Relaxed surfaces of SbTa2O6F3 (P-3c1)

Miller indices refer to the conventional cell with roughly a = 5.3 Å, c = 13.9 Å. A slab's termination, or an adsorbate's site, needn't be the most stable one. Unless it was free, the lattice is the bulk crystal's, which may come from another functional.

A (01-12) slab (18 F, 36 O, 6 Sb and 12 Ta atoms), relaxed in r2SCAN with the first 30 atoms held:
72
Lattice="5.3205 0 0 0 16.4841 0 0 0 26.3873" pbc="T T F"
O 4.866 0.101 11.296
F 3.006 2.833 11.283
O 4.866 5.565 11.27
O 3.115 8.343 11.296
F 4.975 11.075 11.283
O 3.115 13.807 11.27
O 1.541 1.152 12.856
F 1.157 3.953 12.945
O 1.574 6.649 12.878
O 1.119 9.395 12.856
F 1.503 12.196 12.945
O 1.086 14.891 12.878
Ta 0 5.708 13.05
Ta 2.66 13.95 13.05
Sb 0 0 13.194
Sb 2.66 8.242 13.194
Ta 2.66 2.534 13.337
Ta 0 10.776 13.337
F 3.817 4.289 13.442
F 4.163 12.531 13.442
O 4.234 1.593 13.509
O 4.201 7.09 13.531
O 3.746 9.835 13.509
O 3.78 15.332 13.531
O 2.206 2.677 15.117
F 0.346 5.409 15.104
O 2.206 8.141 15.091
O 0.455 10.919 15.117
F 2.314 13.651 15.104
O 0.455 16.383 15.091
O 0.388 11.128 7.295
O 2.13 2.887 7.38
F 0.284 0.519 7.66
O 4.191 4.19 8.764
O 3.722 12.433 8.771
O 3.887 6.932 8.939
Ta 5.298 11.38 8.935
O 4.073 15.126 8.908
Ta 2.593 3.055 9.012
F 3.965 9.644 8.953
F 3.762 1.408 9.203
Sb 5.261 5.586 9.414
O 1.143 7.181 9.366
Sb 2.695 13.904 9.439
Ta 5.281 16.478 9.437
Ta 2.682 8.211 9.546
F 1.429 9.814 9.454
O 1.167 12.74 9.47
O 1.487 15.391 9.515
O 1.519 4.573 9.565
F 1.151 1.739 9.735
F 4.169 14.745 16.652
Ta 2.638 8.273 16.841
O 3.802 11.911 16.822
O 3.834 1.093 16.873
Sb 2.625 2.58 16.948
O 4.153 3.744 16.917
F 3.892 6.67 16.933
Ta 0.04 0.006 16.951
O 4.177 9.303 17.021
Sb 0.06 10.898 16.973
F 1.559 15.076 17.185
F 1.355 6.84 17.434
O 1.434 9.552 17.448
Ta 2.728 13.429 17.376
O 1.248 1.358 17.479
Ta 0.023 5.104 17.452
O 1.599 4.051 17.616
O 1.13 12.294 17.623
F 5.036 15.965 18.728
O 3.19 13.597 19.007
O 4.933 5.356 19.092

A (0001) slab (12 F, 24 O, 4 Sb and 8 Ta atoms), relaxed in r2SCAN:
48
Lattice="5.3205 0 0 0 9.2154 0 0 0 28.5675" pbc="T T F"
F 2.839 1.557 7.194
F 0.402 7.038 7.288
F 4.843 4.663 7.663
Ta 0.087 6.039 8.849
Ta 2.809 1.546 9.042
O 3.91 0.252 9.703
O 1.134 1.159 9.659
O 3.339 3.144 9.736
O 1.301 4.897 9.663
O 3.796 5.937 9.792
O 0.64 7.625 9.817
Sb 2.795 4.68 10.878
Sb 0.157 9.128 10.876
O 5.01 1.5 11.956
O 1.704 3.456 11.968
O 4.329 4.243 12.015
O 1.728 8.916 12.019
O 2.288 6.143 12.063
O 4.385 8.059 12.088
Ta 0.139 3.05 12.856
Ta 2.785 7.699 12.923
F 0.483 4.611 14.238
F 1.308 2.031 14.282
F 3.968 2.577 14.286
F 3.91 6.565 14.291
F 1.25 7.258 14.276
F 3.143 9.212 14.329
Ta 0.125 6.124 15.645
Ta 2.799 1.557 15.712
O 4.388 4.907 16.548
O 1.724 5.764 16.479
O 4.948 7.68 16.505
O 1.669 0.365 16.553
O 4.364 1.152 16.599
O 2.349 3.108 16.611
Sb 2.817 4.695 17.692
Sb 0.135 9.143 17.689
O 0.678 1.464 18.831
O 3.3 6.199 18.751
O 1.136 7.886 18.775
O 3.794 3.449 18.908
O 1.25 4.355 18.864
O 3.961 8.926 18.905
Ta 0.149 3.061 19.526
Ta 2.747 7.785 19.718
F 2.183 9.16 20.905
F 3.062 6.785 21.28
F 0.179 3.051 21.374

A (10-11) slab (36 F, 72 O, 12 Sb and 24 Ta atoms), relaxed in r2SCAN:
144
Lattice="5.3205 0 0 0 28.8467 0 0 0 28.0384" pbc="T T F"
F 0.612 22.635 6.909
O 2.18 27.588 6.931
F 5.248 4.352 6.966
O 4.844 13.211 7.043
F 2.342 17.538 7.01
O 3.954 6.797 7.98
O 3.611 21.535 7.972
O 1.167 7.042 8.052
Ta 0.06 5.444 8.436
O 4.092 15.857 8.415
Ta 5.116 22.16 8.507
Sb 4.953 14.09 8.601
Sb 2.764 27.486 8.622
Ta 2.674 7.841 8.799
Ta 2.889 17.337 8.764
F 4.025 9.351 9.084
O 4.045 18.665 9.155
O 4.35 28.382 9.177
O 1.572 4.77 9.316
O 1.359 14.576 9.343
F 1.558 23.408 9.342
O 0.578 20.722 9.397
O 3.057 25.745 9.355
F 1.35 9.314 9.482
O 1.31 18.051 9.552
O 0.203 11.848 9.681
O 4.246 4.831 9.785
F 4.293 23.402 9.834
F 0.29 1.851 9.993
O 1.675 28.231 10.003
O 3.942 13.844 10.222
O 2.766 7.064 10.389
Sb 0.065 19.218 10.502
Ta 5.202 10.372 10.568
F 2.851 16.424 10.579
Ta 0.067 0.091 10.66
Ta 2.597 24.472 10.686
Sb 2.667 5.091 10.908
Ta 2.376 14.462 10.972
O 1.081 25.245 11.323
O 3.557 10.727 11.38
O 3.988 20.318 11.398
F 3.777 0.985 11.627
O 2.451 3.318 11.62
F 0.72 15.417 11.717
F 2.407 22.628 11.677
O 1.074 5.748 11.778
F 5.038 8.097 11.833
O 4.814 17.783 11.752
O 4.985 27.513 11.819
O 1.91 12.96 11.863
O 1.294 19.898 11.854
O 3.744 25.051 12.007
O 0.957 10.449 12.09
F 1.165 0.907 12.244
O 3.723 5.658 12.432
F 3.438 15.23 12.54
Ta 2.705 20.77 12.646
Sb 5.306 25.903 12.837
Sb 2.474 11.345 12.864
Ta 2.697 2.111 13.019
Ta 5.275 6.485 13.026
Ta 5.117 16.582 13.124
O 3.985 12.365 13.553
F 4.091 21.957 13.619
O 4.242 2.817 13.719
O 1.361 17.309 13.726
O 0.353 24.22 13.697
O 1.551 26.711 13.721
F 2.994 0.294 14.019
F 1.399 7.67 14.029
O 2.996 9.887 14.035
F 0.194 14.717 14.019
O 2.996 19.547 14.004
F 1.399 21.764 14.009
O 1.551 2.724 14.317
O 0.353 5.215 14.341
O 1.361 12.125 14.312
O 4.242 26.618 14.32
F 4.091 7.477 14.419
O 3.985 17.069 14.485
Ta 5.117 12.852 14.914
Ta 5.275 22.949 15.013
Ta 2.697 27.323 15.019
Sb 5.306 3.531 15.202
Sb 2.474 18.089 15.175
Ta 2.705 8.665 15.393
F 3.438 14.205 15.498
O 3.723 23.776 15.607
F 1.165 28.527 15.794
O 0.957 18.985 15.949
O 3.744 4.383 16.031
O 4.985 1.921 16.22
O 1.294 9.536 16.184
O 1.91 16.474 16.176
F 5.038 21.338 16.205
O 4.814 11.652 16.286
F 0.72 14.018 16.322
O 1.074 23.686 16.261
F 2.407 6.806 16.362
O 2.451 26.116 16.419
F 3.777 28.45 16.411
O 3.988 9.116 16.64
O 1.081 4.189 16.715
O 3.557 18.707 16.658
Ta 2.376 14.972 17.067
Sb 2.667 24.343 17.131
Ta 0.067 0.497 17.379
Ta 2.597 4.963 17.353
Sb 0.065 10.217 17.536
F 2.851 13.011 17.46
Ta 5.202 19.062 17.471
O 2.766 22.37 17.649
O 3.942 15.59 17.816
O 1.675 1.203 18.035
F 0.29 27.583 18.045
F 4.293 6.032 18.204
O 4.246 24.603 18.253
O 0.203 17.586 18.358
O 1.31 11.383 18.487
O 0.578 8.712 18.642
F 1.35 20.121 18.556
O 3.057 3.69 18.683
F 1.558 6.026 18.696
O 1.359 14.859 18.696
O 1.572 24.664 18.722
O 4.35 1.052 18.862
O 4.045 10.769 18.883
F 4.025 20.084 18.954
Ta 2.674 21.593 19.239
Ta 2.889 12.097 19.274
Sb 2.764 1.948 19.416
Sb 4.953 15.344 19.438
Ta 5.116 7.274 19.531
O 4.092 13.577 19.624
Ta 0.06 23.991 19.603
O 1.167 22.392 19.986
O 3.611 7.899 20.067
O 3.954 22.638 20.059
F 2.342 11.897 21.028
O 4.844 16.223 20.995
O 2.18 1.847 21.107
F 0.612 6.799 21.129
F 5.248 25.082 21.073

A (11-22) slab (30 F, 60 O, 10 Sb and 20 Ta atoms), relaxed in r2SCAN:
120
Lattice="9.2154 0 0 0 14.6666 0 0 0 26.9198" pbc="T T F"
F 1.327 13.155 6.455
F 5.102 4.304 6.658
O 0.567 6.902 6.823
O 7.547 5.533 7.719
O 3.145 8.514 7.724
Ta 6.418 4.213 7.945
F 7.4 2.552 7.992
O 3.135 0.17 8.1
Ta 1.546 13.651 8.204
O 9.191 0.249 8.329
O 6.118 0.208 8.485
Sb 0.152 6.481 8.517
F 1.717 2.459 8.616
O 3.057 12.487 8.764
F 6.996 9.774 8.882
Sb 4.558 13.723 8.867
O 5.78 12.235 9.056
O 0.462 12.41 9.139
O 0.36 4.723 9.347
Ta 7.733 0.76 9.365
Ta 3.207 8.122 9.385
O 5.757 4.368 9.608
O 4.466 6.72 9.613
O 1.578 7.185 9.637
F 4.564 9.623 9.749
O 8.087 7.149 9.83
O 3.084 4.428 10.131
F 8.905 2.159 10.196
Ta 1.503 3.498 10.181
Ta 6.187 10.815 10.232
O 7.933 14.095 10.556
O 4.388 14.334 10.655
F 6.504 1.741 10.839
O 1.544 14.028 10.835
F 2.573 1.818 10.966
Sb 4.61 5.337 10.953
O 7.765 11.442 10.988
Sb 0.041 12.669 11.02
F 2.566 9.034 11.19
F 6.606 9.006 11.341
Ta 7.706 7.285 11.632
O 1.244 11.289 11.611
O 5.004 11.335 11.629
O 6.175 6.244 11.695
F 0.023 8.707 11.897
Ta 3.005 14.664 11.866
O 1.032 3.731 11.989
O 4.922 3.765 12.071
O 3.483 6.158 12.318
O 8.844 6.047 12.384
O 7.621 3.549 12.711
F 4.505 1.144 12.751
Ta 6.103 2.537 12.787
Ta 1.545 9.876 12.757
O 3.333 13.203 12.913
O 8.927 13.244 12.85
F 7.22 0.842 13.261
F 1.894 0.883 13.318
O 6.101 13.064 13.424
Sb 0 4.438 13.46
O 3.115 10.479 13.495
Sb 4.608 11.771 13.46
F 7.321 7.993 13.602
F 1.996 8.034 13.659
O 5.883 10.339 14.007
Ta 3.112 6.339 14.133
O 0.288 10.299 14.069
O 1.595 5.327 14.209
F 4.711 7.732 14.169
Ta 7.67 13.667 14.162
O 0.371 2.829 14.536
O 5.733 2.718 14.602
O 4.294 5.111 14.849
O 8.183 5.145 14.93
F 9.192 0.17 15.023
Ta 6.21 8.879 15.054
O 3.04 2.632 15.224
Ta 1.51 1.591 15.288
O 4.212 12.207 15.291
O 7.971 12.254 15.309
F 2.61 14.537 15.578
F 6.649 14.509 15.73
Sb 9.174 10.874 15.899
O 1.45 12.101 15.932
Sb 4.605 3.539 15.966
F 6.643 7.058 15.954
F 2.711 7.136 16.081
O 7.672 9.515 16.084
O 4.827 9.209 16.265
O 1.283 9.448 16.363
Ta 7.713 5.378 16.739
F 0.31 6.717 16.724
Ta 3.029 12.728 16.688
O 6.131 4.449 16.789
O 1.129 1.728 17.09
F 4.651 13.92 17.171
O 7.637 1.692 17.283
O 4.749 2.156 17.307
O 3.458 4.508 17.312
Ta 6.009 0.754 17.535
O 8.856 4.153 17.573
Ta 1.482 8.116 17.555
O 8.754 11.133 17.78
O 3.436 11.308 17.864
F 2.22 13.769 18.038
Sb 4.658 9.819 18.053
O 6.159 11.056 18.155
F 7.499 6.418 18.304
Sb 9.063 2.395 18.403
O 3.098 8.668 18.435
O 0.024 8.627 18.591
Ta 7.669 9.892 18.715
O 6.08 8.706 18.82
F 1.816 6.325 18.928
Ta 2.797 4.663 18.975
O 6.071 0.362 19.196
O 1.668 3.344 19.201
O 8.648 1.975 20.097
F 4.114 4.573 20.262
F 7.888 10.388 20.465
